Relaxed structures from a DFT study of one NH3 molecule in amorphous Si4O5N2

They can include metastable forms, forms that only their symmetry keeps from distorting, and reference structures, such as a clean host or a free molecule. Many lattices were held, and may come from another functional. Learned potentials proposed many of the starting structures, and made any amorphous part.

A cell of the film with one added NH3 (3 H, 21 N, 50 O and 40 Si atoms), relaxed in r2SCAN+rVV10:
114
Lattice="11.6314 -0.2561 0.1706 -0.2457 10.8403 -0.216 0.1691 -0.2202 11.2723" pbc="T T T"
O 3.527 6.378 0.075
O 6.789 9.86 0.185
N 11.22 9.145 0.488
N 8.355 8.079 0.641
O 5.26 0.992 0.834
O 7.837 4.594 0.847
O 2.022 8.221 0.853
O 10.827 0.855 1.046
O 5.321 4.904 0.975
O 8.781 2.116 1.098
N 2.625 1.857 1.251
Si 9.851 8.494 1.337
Si 3.021 7.098 1.447
Si 0.626 8.72 1.512
Si 7.602 9.451 1.566
O 0.16 3.085 1.836
Si 4.088 1.312 1.914
Si 6.657 4.953 1.871
Si 10.267 2.071 2.022
H 9.595 4.489 2.173
N 10.883 7.437 2.227
Si 1.572 2.584 2.445
O 4.301 7.567 2.365
N 9.074 9.681 2.382
O 2.122 6.278 2.497
O 6.677 6.409 2.578
O 6.446 9.698 2.661
O 4.511 2.569 2.835
N 9.61 3.688 2.806
N 1.087 9.547 2.896
O 3.781 0.077 2.961
H 8.658 3.539 3.141
O 6.729 3.869 3.074
O 2.079 3.877 3.332
Si 5.36 6.907 3.405
N 10.199 1.319 3.595
H 10.207 3.939 3.592
N 1.442 1.366 3.651
O 6.631 1.367 3.681
O 11.527 5.233 3.715
Si 1.526 5.338 3.66
Si 10.723 6.662 3.731
Si 2.365 -0.087 3.754
Si 5.802 2.734 3.754
Si 9.63 -0.252 4.011
Si 6.738 -0.164 4.159
O 4.691 5.613 4.176
O 9.175 6.362 4.194
Si 0.362 9.413 4.471
Si 11.565 1.096 4.64
O 5.934 7.859 4.571
N -0.08 7.815 4.772
N 10.756 10.303 4.815
N 7.967 10.545 4.795
O 5.248 10.301 4.891
O 1.77 5.869 5.206
N 1.84 10.092 5.179
N 5.389 3.196 5.347
Si 5.387 4.942 5.5
O 6.891 5.543 5.5
Si 8.469 5.818 5.567
Si 5.311 8.869 5.653
O 0.114 2.323 5.753
O 9.121 4.364 5.859
Si 0.799 6.952 5.968
O 3.827 8.415 5.97
O 9.073 1.878 6.383
Si 8.188 0.547 6.514
Si 2.539 9.244 6.501
O 6.718 1.197 6.712
Si 5.383 2.106 6.701
O 8.785 6.819 6.798
O 4.626 5.403 6.851
O 1.536 8.039 6.896
O 6.165 8.986 7
O 4.229 1.005 7.053
Si 9.046 3.328 7.092
O 11.311 6.09 7.13
Si 11.531 1.997 7.528
N 8.31 10.471 7.715
Si 10.056 6.9 7.816
O 11.133 0.434 7.86
O 2.948 9.916 7.942
N 10.458 3.27 7.998
O 10.301 8.503 8.048
O 1.285 2.672 8.097
N 5.268 3.095 8.05
O 7.829 3.744 8.113
Si 4.459 4.595 8.255
Si 6.862 9.694 8.286
Si 9.922 10.111 8.285
Si 4.243 0.254 8.537
O 2.902 4.683 8.646
Si 6.528 3.533 9.101
O 9.809 5.863 9.081
N 5.878 -0.121 9.2
Si 1.643 3.824 9.193
O 7.418 8.454 9.203
Si 10.457 4.355 9.332
N 5.562 4.957 9.539
O 0.388 4.783 9.562
O 10.119 10.319 9.876
N 3.949 1.184 9.962
N 6.902 2.416 10.394
O 9.567 3.553 10.427
O 1.334 0.433 10.476
Si 5.654 1.062 10.506
O 2.026 3.05 10.535
Si 2.5 1.532 10.84
Si 7.285 8.15 10.776
Si 5.224 5.726 11.008
O 6.125 7.07 11.056
Si 11.531 -0.376 11.231
Si 8.348 2.956 11.325

A cell of the film with one added NH3 (3 H, 21 N, 50 O and 40 Si atoms), relaxed in r2SCAN+rVV10:
114
Lattice="11.6314 -0.2561 0.1706 -0.2457 10.8403 -0.216 0.1691 -0.2202 11.2723" pbc="T T T"
Si 8.294 3.353 0.129
O 3.525 6.272 0.136
O 6.804 9.898 0.2
N 11.178 9.008 0.365
N 8.297 8.059 0.657
O 2.002 8.142 0.777
O 5.338 1.096 0.872
O 10.892 0.716 0.996
O 7.953 4.725 0.953
O 5.431 4.922 0.997
N 2.651 1.905 1.221
O 9.012 2.394 1.232
Si 9.818 8.44 1.302
Si 0.593 8.63 1.415
Si 2.988 7.053 1.459
Si 7.595 9.445 1.584
O 0.125 3.082 1.804
Si 4.12 1.371 1.91
Si 10.404 1.896 1.955
Si 6.732 5.007 1.953
N 10.849 7.381 2.167
Si 1.578 2.6 2.411
O 4.249 7.552 2.385
N 9.095 9.686 2.355
O 2.032 6.297 2.506
O 6.656 6.467 2.638
N 1.009 9.593 2.711
O 6.452 9.71 2.68
O 3.795 0.068 2.852
O 4.499 2.601 2.882
O 6.75 3.903 3.128
O 2.046 3.893 3.282
Si 5.317 6.934 3.447
Si 2.127 10.708 3.403
N 1.461 1.363 3.589
N 10.211 1.359 3.562
Si 1.417 5.32 3.633
O 6.61 1.386 3.682
O 11.418 5.146 3.656
Si 10.671 6.598 3.671
Si 5.812 2.771 3.785
Si 9.639 -0.241 3.994
Si 6.728 -0.139 4.169
O 4.652 5.636 4.215
O 9.116 6.418 4.162
Si 0.397 9.38 4.323
Si 11.6 1.102 4.596
O 5.911 7.902 4.587
N -0.064 7.793 4.657
N 10.798 10.308 4.766
O 5.246 10.339 4.91
N 8.229 -0.244 4.995
N 1.924 9.978 4.962
O 1.691 5.812 5.18
N 5.373 3.215 5.387
Si 5.352 4.965 5.535
O 6.839 5.604 5.54
Si 8.418 5.879 5.536
O 0.113 2.331 5.71
Si 5.25 8.896 5.668
O 9.059 4.425 5.819
Si 0.793 6.974 5.908
O 3.764 8.427 5.887
O 9.043 1.946 6.404
Si 8.172 0.6 6.496
Si 2.515 9.311 6.546
O 6.696 1.213 6.704
Si 5.366 2.124 6.744
O 8.754 6.891 6.765
H 0.447 10.588 6.829
O 4.595 5.391 6.901
O 1.548 8.022 6.853
O 6.115 9.017 7.022
O 4.219 1.013 7.145
Si 9.004 3.423 7.062
O 11.268 6.155 7.059
N 1.343 10.57 7.306
H 1.986 0.665 7.376
Si 11.444 2.132 7.468
Si 10.045 6.988 7.749
N 8.273 10.487 7.675
O 10.931 0.62 7.867
N 10.441 3.429 7.933
O 10.316 8.604 7.946
O 1.237 2.722 8.015
O 3.421 9.656 7.99
N 5.31 3.094 8.115
O 7.831 3.827 8.123
Si 9.849 10.177 8.248
Si 4.484 4.59 8.31
Si 6.868 9.698 8.283
H 1.195 10.47 8.315
Si 4.401 0.183 8.6
O 2.934 4.626 8.726
Si 6.577 3.577 9.149
O 9.841 5.997 9.062
Si 1.621 3.811 9.174
O 7.441 8.473 9.211
N 6.017 -0.044 9.263
Si 10.475 4.485 9.288
O 0.413 4.832 9.524
N 5.594 4.983 9.577
O 10.144 10.324 9.827
N 4.01 1.154 9.993
O 9.594 3.685 10.391
O 1.412 0.294 10.46
Si 5.749 1.134 10.548
N 7.01 2.502 10.47
O 1.899 2.922 10.47
Si 2.536 1.478 10.822
Si 7.247 8.178 10.783
Si 11.328 10.331 10.944
Si 5.245 5.731 11.054
O 6.042 7.147 11.056

A cell of the film with one added NH3 (3 H, 21 N, 50 O and 40 Si atoms), relaxed in r2SCAN+rVV10:
114
Lattice="11.6314 -0.2561 0.1706 -0.2457 10.8403 -0.216 0.1691 -0.2202 11.2723" pbc="T T T"
Si 8.267 3.251 0.122
O 3.551 6.264 0.174
O 6.807 9.877 0.185
N 11.196 8.984 0.417
N 8.301 8.037 0.658
O 5.237 1.023 0.836
O 2.016 8.133 0.846
O 10.928 0.683 0.995
O 7.931 4.622 0.952
O 5.412 4.864 1.016
N 2.583 1.924 1.168
O 8.951 2.268 1.224
Si 9.815 8.415 1.321
Si 3.014 7.034 1.499
Si 0.592 8.596 1.474
Si 7.587 9.426 1.575
O 0.059 3.07 1.81
Si 4.043 1.359 1.882
Si 10.364 1.84 1.941
Si 6.726 4.925 1.954
N 10.833 7.361 2.212
Si 1.515 2.581 2.395
O 4.278 7.529 2.429
N 9.078 9.661 2.358
O 2.06 6.268 2.543
O 6.682 6.393 2.622
O 6.434 9.678 2.666
O 4.459 2.583 2.85
N 1.023 9.505 2.824
O 3.712 0.079 2.869
O 6.732 3.835 3.137
O 2.014 3.853 3.278
Si 5.367 6.876 3.446
Si 2.061 10.71 3.444
N 1.39 1.334 3.578
N 10.151 1.331 3.551
Si 1.412 5.289 3.648
O 6.526 1.33 3.695
O 11.419 5.124 3.663
Si 10.64 6.555 3.7
Si 5.759 2.73 3.782
Si 9.595 -0.266 3.996
Si 6.699 -0.187 4.169
O 4.68 5.61 4.241
O 9.101 6.321 4.195
Si 0.312 9.35 4.402
Si 11.522 1.114 4.602
O 6.017 7.827 4.58
N 10.751 10.303 4.769
N 7.945 10.55 4.783
N 11.502 7.499 4.889
O 5.224 10.24 4.909
N 1.835 10.006 5.101
O 1.672 5.79 5.195
N 5.337 3.186 5.384
Si 5.361 4.925 5.563
O 6.872 5.489 5.58
Si 8.45 5.781 5.597
Si 5.32 8.797 5.644
O 0.042 2.379 5.665
O 3.831 8.265 5.83
O 9.165 4.382 5.935
Si 0.736 6.905 5.938
O 9.037 1.889 6.364
Si 2.588 9.117 6.397
Si 8.176 0.557 6.511
H 1.456 0.349 6.688
O 6.696 1.177 6.714
Si 5.407 2.135 6.751
O 8.746 6.847 6.787
O 1.531 7.988 6.837
O 4.598 5.376 6.924
O 4.26 1.018 7.09
Si 9.118 3.303 7.132
O 11.267 6.101 7.137
O 6.062 8.924 7.051
H 2.46 1.496 7.267
Si 0.105 2.307 7.307
N 1.544 1.073 7.414
O 1.339 3.407 7.71
N 8.247 10.419 7.681
Si 10.011 6.92 7.808
O 3.084 9.806 7.819
O 10.886 0.575 7.866
O 10.287 8.531 7.992
N 5.306 3.099 8.128
N 10.512 3.242 8.051
O 7.874 3.706 8.139
Si 9.863 10.136 8.245
H 1.525 0.592 8.316
Si 6.844 9.639 8.283
Si 4.532 4.625 8.369
Si 4.314 0.177 8.53
O 3.054 4.82 8.978
Si 1.649 4.03 9.147
O 9.781 5.887 9.077
N 5.909 -0.145 9.225
Si 6.611 3.526 9.154
O 7.399 8.412 9.214
Si 10.488 4.392 9.332
N 5.693 4.972 9.603
O 0.39 4.923 9.661
O 10.111 10.252 9.849
N 3.952 1.124 9.938
O 1.792 2.833 10.228
O 1.388 0.247 10.418
O 9.591 3.604 10.439
Si 5.683 1.065 10.514
N 6.974 2.407 10.463
Si 2.469 1.47 10.756
Si 7.246 8.143 10.79
Si 11.319 10.282 10.93
Si 5.269 5.697 11.08
O 6.042 7.124 11.111

A cell of the film with one added NH3 (3 H, 21 N, 50 O and 40 Si atoms), relaxed in r2SCAN+rVV10:
114
Lattice="11.6007 0.2662 -0.1371 0.2662 11.3805 0.1104 -0.1371 0.1104 11.2703" pbc="T T T"
H 7.505 9.309 0.114
O 8.316 3.115 0.301
Si 4.662 7.834 0.423
N 5.726 4.046 0.467
O 10.548 6.455 0.513
Si 4.124 3.357 0.635
O 5.819 6.705 0.59
O 3.038 4.553 0.72
O 3.239 7.165 0.716
Si 2.196 5.929 0.835
O 10.17 9.216 0.968
N 7.523 9.13 1.126
Si 4.293 10.637 1.089
H 7.525 8.107 1.25
Si 7.119 3.497 1.337
O 4.695 9.099 1.437
H 6.636 9.447 1.549
N 0.081 0.602 1.595
O 2.907 11.145 1.688
N 9.07 11.526 1.741
O 5.488 11.47 1.756
Si 9.01 9.852 1.932
O 4.076 2.482 1.989
Si 11.066 6.025 1.974
O 10.679 4.454 2.191
N 6.654 2.183 2.284
N 1.206 5.927 2.282
Si 10.23 0.83 2.368
O 7.969 4.473 2.369
Si 1.434 0.071 2.572
Si 5.172 1.422 2.585
Si 7.89 1.139 2.802
N 9.342 2.162 2.974
Si 9.369 3.864 2.989
O 10.169 6.93 2.961
N 8.831 9.236 3.508
O 1.465 10.03 3.471
O 1.782 1.219 3.645
O 10.762 11.184 3.721
O 2.116 3.825 3.758
Si 1.742 5.394 3.864
O 4.528 1.004 4.001
O 6.34 8.7 3.979
N 7.39 11.549 3.978
Si 9.785 7.987 4.116
Si 7.407 9.974 4.354
O 9.62 4.438 4.493
O 3.038 6.191 4.462
Si 0.238 9.921 4.541
Si 1.844 2.489 4.646
N 11.281 8.599 4.784
N 0.449 5.578 5.041
Si 11.041 4.464 5.268
O 8.968 7.223 5.286
N 0.338 2.714 5.402
Si 4.16 0.957 5.546
Si 5.909 8.445 5.547
O 4.327 8.194 5.642
N 3.083 2.278 5.857
Si 3.339 6.95 5.885
Si 0.384 7.087 5.937
O 0.629 10.728 5.869
N 6.779 9.84 6.024
O 3.487 11.057 6.099
O 6.615 7.221 6.383
O 1.896 7.531 6.356
O 5.476 0.905 6.512
Si 8.2 7.198 6.723
N 10.732 4.28 6.957
O 3.998 5.986 7.008
Si 0.047 2.57 7.111
N 11.047 7.148 7.23
Si 6.71 11.081 7.169
O 11.097 1.354 7.419
Si 0.212 10.915 7.401
Si 2.903 2.532 7.551
O 8.753 8.455 7.632
O 8.211 11.598 7.646
N 8.618 5.839 7.652
O 10.752 10.046 7.68
Si 3.093 10.937 7.675
Si 10.321 5.649 7.819
O 1.383 2.942 7.942
O 6.237 4.621 7.855
Si 10.335 8.523 8.049
O 3.861 3.664 8.134
Si 4.684 5.03 8.117
O 1.595 10.561 8.146
O 4.013 9.745 8.239
N 3.163 1.052 8.376
Si 7.647 4.866 8.634
N 6.363 10.666 8.887
O 8.521 3.539 9.008
Si 7.934 11.271 9.239
O 10.694 5.572 9.389
Si 4.917 10.045 9.544
O 4.649 5.681 9.628
N 10.698 8.312 9.737
O 7.796 1.235 9.99
O 8.848 10.173 10.016
Si 2.931 1.093 10.084
O 7.242 5.601 10.057
Si 8.748 2.512 10.257
O 4.993 8.593 10.275
Si 11.149 6.769 10.373
O 1.345 1.105 10.522
O 10.309 2.063 10.482
O 11.34 10.916 10.549
O 3.591 2.45 10.697
Si 10.278 9.703 10.659
N 4.056 11.041 10.684
Si 5.797 5.574 10.796
O 1.121 6.274 10.809
Si -0.117 0.76 11.126

A cell of the film with one added NH3 (3 H, 21 N, 50 O and 40 Si atoms), relaxed in r2SCAN+rVV10:
114
Lattice="11.6007 0.2662 -0.1371 0.2662 11.3805 0.1104 -0.1371 0.1104 11.2703" pbc="T T T"
O 8.352 3.057 0.367
Si 4.834 7.801 0.431
N 5.744 4.04 0.482
O 10.608 6.405 0.505
O 5.997 6.675 0.48
Si 4.131 3.386 0.62
O 3.009 4.548 0.681
O 3.412 7.127 0.824
Si 2.271 5.983 0.851
O 10.09 9.19 1.006
Si 4.4 10.594 1.13
Si 7.137 3.505 1.353
O 4.896 9.086 1.416
N 0.177 0.63 1.61
O 5.24 0.15 1.7
N 9.033 11.59 1.657
O 2.975 11.014 1.773
O 4.066 2.539 1.998
Si 11.112 5.996 1.968
Si 10.239 0.91 2.196
O 10.756 4.413 2.207
Si 9.397 10.024 2.215
N 1.245 5.951 2.295
N 6.68 2.221 2.359
O 8.027 4.455 2.386
Si 1.521 0.082 2.623
Si 5.168 1.501 2.581
Si 7.908 1.142 2.814
N 9.418 2.132 3.02
Si 9.428 3.854 2.985
O 10.156 6.838 2.96
O 10.654 10.76 3.201
N 8.673 9.103 3.424
O 1.468 10.119 3.636
O 1.869 1.265 3.656
O 2.166 3.868 3.804
Si 1.768 5.434 3.881
O 4.643 1.118 4.045
O 6.216 8.712 4.022
Si 9.663 7.885 4.074
N 7.57 11.53 4.058
Si 7.331 9.945 4.319
Si 11.708 10.116 4.332
O 9.645 4.408 4.505
O 3.033 6.258 4.501
Si 1.892 2.526 4.677
N 11.172 8.557 4.731
N 0.455 5.595 5.045
Si 11.076 4.478 5.277
O 8.887 7.165 5.281
N 0.377 2.73 5.425
O 11.577 11.198 5.508
Si 4.25 1.038 5.577
Si 5.852 8.478 5.605
O 4.274 8.249 5.759
N 3.11 2.301 5.903
H 7.917 3.832 5.903
Si 3.256 7.026 5.934
Si 0.316 7.103 5.923
N 6.736 9.879 6.02
O 3.653 11.083 6.079
O 1.8 7.655 6.297
O 6.574 7.254 6.424
O 5.575 1.019 6.539
H 6.934 2.738 6.661
N 7.781 3.304 6.768
Si 8.161 7.185 6.755
H 8.56 2.652 6.856
N 10.741 4.308 6.956
Si 0.034 2.594 7.131
O 3.787 6.044 7.1
Si 11.627 11.262 7.117
N 11.01 7.174 7.224
Si 6.723 11.097 7.177
O 10.969 1.418 7.419
Si 2.889 2.533 7.6
O 8.73 8.469 7.613
Si 3.101 10.97 7.608
O 6.085 4.751 7.718
N 8.613 5.826 7.651
O 10.748 10.058 7.712
O 1.532 10.672 7.687
O 8.213 11.608 7.688
Si 10.306 5.668 7.838
O 1.357 2.888 7.993
Si 4.576 5.093 8.146
Si 10.301 8.538 8.066
O 3.798 3.691 8.192
O 3.881 9.755 8.304
N 3.173 1.037 8.389
Si 7.623 4.6 8.353
N 6.324 10.662 8.862
O 8.681 3.5 9.07
Si 7.889 11.262 9.283
O 10.817 5.59 9.369
Si 4.892 10.014 9.551
O 4.6 5.67 9.675
N 10.659 8.307 9.754
O 7.21 5.323 9.866
O 7.749 1.248 10.006
O 8.843 10.192 10.017
Si 2.983 1.058 10.106
O 4.963 8.549 10.228
Si 8.771 2.474 10.302
Si 11.205 6.792 10.374
O 1.384 1.02 10.506
O 10.32 1.972 10.557
O 11.357 10.841 10.642
O 3.598 2.434 10.716
Si 5.87 5.518 10.714
Si 10.218 9.678 10.698
N 4.112 11.033 10.729
O 1.19 6.435 10.846
Si -0.064 0.696 11.13

A cell of the film with one added NH3 (3 H, 21 N, 50 O and 40 Si atoms), relaxed in r2SCAN+rVV10:
114
Lattice="11.6007 0.2662 -0.1371 0.2662 11.3805 0.1104 -0.1371 0.1104 11.2703" pbc="T T T"
O 8.284 3.003 0.273
N 5.71 4.046 0.544
O 10.587 6.394 0.514
Si 4.752 7.846 0.465
O 5.863 6.683 0.585
Si 4.101 3.389 0.692
O 3.035 4.591 0.759
O 3.302 7.204 0.796
Si 2.235 5.992 0.874
O 10.139 9.174 1.029
Si 4.385 10.629 1.126
Si 7.138 3.475 1.33
O 4.827 9.116 1.455
N 0.153 0.616 1.588
O 5.243 0.164 1.683
O 2.96 11.07 1.739
N 9.037 11.554 1.665
Si 11.093 5.975 1.975
O 4.059 2.525 2.052
Si 10.232 0.889 2.199
O 10.757 4.386 2.199
Si 9.42 9.999 2.234
O 8.053 4.432 2.32
N 1.219 5.952 2.312
N 6.686 2.204 2.352
Si 1.498 0.076 2.6
Si 5.177 1.486 2.609
Si 7.903 1.115 2.81
N 9.408 2.112 3.01
Si 9.425 3.833 2.981
O 10.144 6.811 2.975
O 10.659 10.755 3.237
N 8.695 9.079 3.444
O 1.47 10.087 3.584
O 1.832 1.241 3.653
O 2.133 3.842 3.791
Si 1.748 5.409 3.889
O 6.236 8.658 4.008
N 7.528 11.493 4.022
O 4.629 1.069 4.053
Si 9.678 7.858 4.098
Si 7.33 9.909 4.309
Si 11.74 10.087 4.334
O 9.634 4.4 4.487
O 3.026 6.22 4.502
Si 1.864 2.503 4.671
N 11.196 8.528 4.744
N 0.447 5.562 5.059
Si 11.047 4.45 5.277
O 8.9 7.135 5.306
N 0.351 2.702 5.423
O 11.68 11.149 5.531
Si 4.234 1.013 5.585
Si 5.852 8.445 5.589
O 4.267 8.241 5.72
N 3.094 2.288 5.887
Si 3.28 6.996 5.924
Si 0.328 7.063 5.943
N 6.727 9.845 6.004
O 3.605 11.078 6.092
O 1.821 7.586 6.335
O 6.568 7.232 6.433
O 5.554 0.967 6.549
Si 8.154 7.161 6.765
N 10.712 4.279 6.954
Si 0.004 2.565 7.128
O 3.916 6.047 7.067
Si 11.657 11.222 7.142
N 11.009 7.131 7.237
Si 6.729 11.063 7.162
O 10.992 1.375 7.432
Si 2.861 2.544 7.573
O 8.737 8.436 7.627
Si 3.101 10.972 7.636
O 8.249 11.502 7.638
N 8.589 5.813 7.702
O 10.756 10.017 7.704
O 6.205 4.706 7.771
Si 10.292 5.629 7.843
O 1.545 10.629 7.777
O 1.335 2.898 7.978
O 3.781 3.728 8.123
Si 4.659 5.076 8.121
Si 10.312 8.502 8.078
O 3.922 9.773 8.31
N 3.162 1.065 8.396
H 6.194 2.121 8.497
Si 7.604 4.781 8.639
N 6.36 10.647 8.867
O 8.601 3.51 8.974
Si 7.98 11.135 9.231
H 5 2.784 9.348
N 5.981 2.548 9.398
O 10.764 5.547 9.387
Si 4.921 10.03 9.562
O 4.648 5.645 9.657
N 10.71 8.28 9.761
O 8.077 1.071 9.953
O 8.792 9.983 10.011
Si 2.953 1.069 10.113
H 6.052 1.814 10.097
O 7.235 5.489 10.074
Si 8.804 2.476 10.223
O 4.965 8.574 10.27
Si 11.19 6.746 10.381
O 1.36 0.977 10.486
O 10.39 2.121 10.528
O 11.235 10.902 10.599
Si 10.213 9.637 10.706
N 4.13 11.067 10.722
O 3.496 2.463 10.777
Si 5.803 5.542 10.822
O 1.169 6.333 10.84
Si -0.103 0.729 11.105

A cell of the film with one added NH3 (3 H, 21 N, 50 O and 40 Si atoms), relaxed in r2SCAN+rVV10:
114
Lattice="11.6007 0.2662 -0.1371 0.2662 11.3805 0.1104 -0.1371 0.1104 11.2703" pbc="T T T"
O 8.251 2.935 0.144
H 7.208 0.703 0.151
N 5.732 4.029 0.367
Si 4.708 7.837 0.442
Si 4.1 3.404 0.547
O 10.557 6.479 0.47
O 3.006 4.595 0.573
O 5.831 6.685 0.57
Si 2.203 5.998 0.8
O 3.284 7.191 0.828
O 10.102 9.254 0.973
Si 4.303 10.609 1.093
Si 7.142 3.478 1.215
O 4.813 9.119 1.414
N 8.725 0.238 1.498
O 5.139 0.189 1.637
N 0.134 0.675 1.579
O 2.885 11.03 1.72
O 4.043 2.595 1.943
Si 11.073 6.023 1.916
O 10.72 4.436 2.134
Si 10.199 0.945 2.154
N 6.649 2.226 2.249
O 8.042 4.446 2.205
N 1.204 5.948 2.242
Si 9.377 10.052 2.179
Si 5.125 1.534 2.536
Si 1.461 0.128 2.594
Si 7.864 1.165 2.781
Si 9.402 3.879 2.928
O 10.154 6.873 2.932
N 9.367 2.159 2.975
O 10.607 10.814 3.172
N 8.674 9.126 3.395
O 1.83 1.313 3.608
O 1.418 10.187 3.636
O 2.133 3.893 3.757
Si 1.733 5.455 3.834
O 6.206 8.665 3.936
N 7.455 11.517 3.935
O 4.578 1.147 3.984
Si 9.68 7.922 4.047
Si 7.288 9.931 4.247
Si 11.656 10.191 4.326
O 9.617 4.454 4.433
O 3.017 6.26 4.438
Si 1.855 2.561 4.643
N 11.186 8.607 4.712
N 0.426 5.64 4.999
Si 11.032 4.528 5.229
O 8.902 7.189 5.245
N 0.345 2.785 5.393
Si 4.193 1.02 5.52
Si 5.843 8.451 5.524
O 11.464 11.286 5.481
O 4.268 8.224 5.707
N 3.074 2.306 5.853
Si 3.292 6.969 5.889
Si 0.333 7.14 5.901
N 6.713 9.854 5.926
O 3.562 11.074 6.01
O 1.844 7.574 6.321
O 6.566 7.238 6.367
O 5.489 0.947 6.48
Si 8.152 7.257 6.695
N 10.74 4.401 6.919
O 3.945 5.949 6.975
Si 0.039 2.687 7.107
Si 6.645 11.038 7.135
Si 11.549 11.358 7.095
N 11.004 7.266 7.197
O 10.996 1.519 7.428
Si 2.897 2.543 7.546
O 8.704 8.544 7.543
Si 3.02 10.959 7.542
N 8.613 5.936 7.644
O 1.449 10.686 7.611
O 10.66 10.168 7.699
O 8.072 11.6 7.667
O 6.265 4.64 7.832
Si 10.317 5.761 7.796
O 1.389 3.005 7.939
Si 10.263 8.633 8.029
O 3.917 3.627 8.128
Si 4.696 5.026 8.08
N 3.111 1.028 8.329
O 3.72 9.713 8.271
Si 7.673 4.935 8.611
N 6.228 10.533 8.748
O 8.652 3.689 8.977
O 10.756 5.685 9.345
Si 7.803 11.354 9.315
Si 4.811 9.94 9.454
O 8.647 1.173 9.575
O 4.657 5.69 9.578
N 10.618 8.421 9.721
Si 2.954 1.043 10.04
O 7.256 5.623 10.041
Si 9.012 2.595 10.13
O 8.613 10.13 10.082
O 4.835 8.509 10.214
H 6.333 1.794 10.315
Si 11.148 6.897 10.343
O 1.388 0.996 10.485
N 6.503 0.816 10.563
O 10.579 2.398 10.594
O 11.141 11.053 10.575
O 3.603 2.413 10.66
Si 5.803 5.603 10.749
Si 10.089 9.794 10.651
N 4.088 11.017 10.673
H 5.581 0.417 10.752
O 1.132 6.472 10.796
Si -0.087 0.83 11.095

A cell of the film with one added NH3 (3 H, 21 N, 50 O and 40 Si atoms), relaxed in r2SCAN+rVV10:
114
Lattice="11.6342 0.0814 0.1284 0.0726 10.8882 0.2181 0.1301 0.2292 11.4062" pbc="T T T"
N 9.285 4.666 0.349
Si 1.456 6.446 0.335
O 5.049 1.778 0.393
N 11.448 3.088 0.456
O 6.732 4.952 0.524
O 7.647 2.48 0.63
N 0.678 7.973 0.634
N 9.655 7.373 0.667
Si 6.615 1.239 0.773
O 4.349 5.25 1.31
Si 9.136 8.879 1.339
Si 9.524 5.844 1.543
N 1.881 5.86 1.919
H 3.867 2.727 2.03
O 7.04 0.49 2.147
Si 10.943 3.337 2.132
Si 0.222 8.666 2.142
O 10.409 9.503 2.138
O 7.832 8.607 2.239
N 10.912 5.08 2.338
Si 3.502 6.173 2.323
O 4.069 7.735 2.34
O 1.286 9.851 2.486
O 8.294 6.017 2.577
O 9.479 2.944 2.796
O 0.394 2.376 2.893
H 2.444 2.75 2.894
N 3.464 2.778 2.974
Si 0.541 5.812 3.025
Si 7.794 7.383 3.299
O 5.732 2.222 3.429
H 3.749 3.686 3.353
O 3.179 0.319 3.482
N 11.578 7.475 3.462
Si 6.823 1.016 3.705
O 6.299 7.264 3.825
O 3.908 6.014 3.903
Si 4.698 7.496 3.886
Si 1.876 10.409 3.887
Si 4.388 1.37 4.024
O 8.208 1.498 4.442
Si 9.059 2.919 4.395
O 0.898 5.009 4.405
O 8.922 7.729 4.388
Si 0.307 2 4.52
N 0.536 0.296 4.702
Si 10.461 7.508 4.806
O 4.367 8.735 4.84
N 5.731 11.009 4.78
O 1.82 9.088 4.854
O 7.985 4.016 4.997
O 1.617 2.705 5.168
N 10.626 3.127 5.219
O 4.005 1.835 5.535
O 10.773 8.892 5.582
Si 11.444 4.671 5.729
O 10.576 6.088 5.665
Si 0.526 9.594 5.721
Si 5.202 9.776 5.785
O 3.665 4.362 5.856
Si 2.962 2.915 6.028
O 7.631 6.393 6.142
O 5.122 6.642 6.106
Si 7.611 4.788 6.393
O 6.436 8.896 6.441
Si 4.611 5.264 6.791
Si 6.47 7.319 6.767
O 4.213 10.276 7.04
O 0.515 4.327 7.089
O 0.891 9.067 7.198
N 6.103 4.46 7.304
O 8.903 4.52 7.312
O 2.584 2.759 7.582
O 3.676 5.852 7.979
O 9.646 2.314 8.312
Si 1.387 3.587 8.297
O 6.509 7.07 8.373
O 11.28 11.005 8.441
Si 3.76 10.149 8.599
Si 9.171 3.802 8.709
Si 0.557 9.613 8.665
Si 10.06 0.928 9.009
Si 6.108 3.986 9.004
O 5.595 2.449 9.084
O 0.689 2.478 9.236
N 4.547 8.78 9.245
N 2.097 10.015 9.233
O 8.777 10.973 9.159
O 10.466 4.449 9.439
O 2.079 4.549 9.423
Si 3.397 5.5 9.531
N 3.922 0.518 9.632
N 7.739 4.023 9.644
Si 6.069 8.073 9.567
O 11.281 8.676 9.734
O 7.348 9 9.752
N 4.953 4.881 10.03
Si 5.251 1.356 10.234
Si 7.909 10.365 10.359
O 10.612 1.141 10.538
N 2.912 6.794 10.637
N 6.662 0.5 10.748
Si 0.343 1.898 10.721
Si 2.651 10.723 10.708
Si 3.96 8.192 10.77
N 0.208 6.054 10.882
Si 10.927 4.699 10.971
N 5.51 7.425 11.07
Si 11.191 7.759 11.09
O 1.543 0.875 11.206
Si 7.953 4.162 11.356
Si 5.457 5.755 11.45
O 3.281 9.455 11.583
O 8.934 10.113 11.566
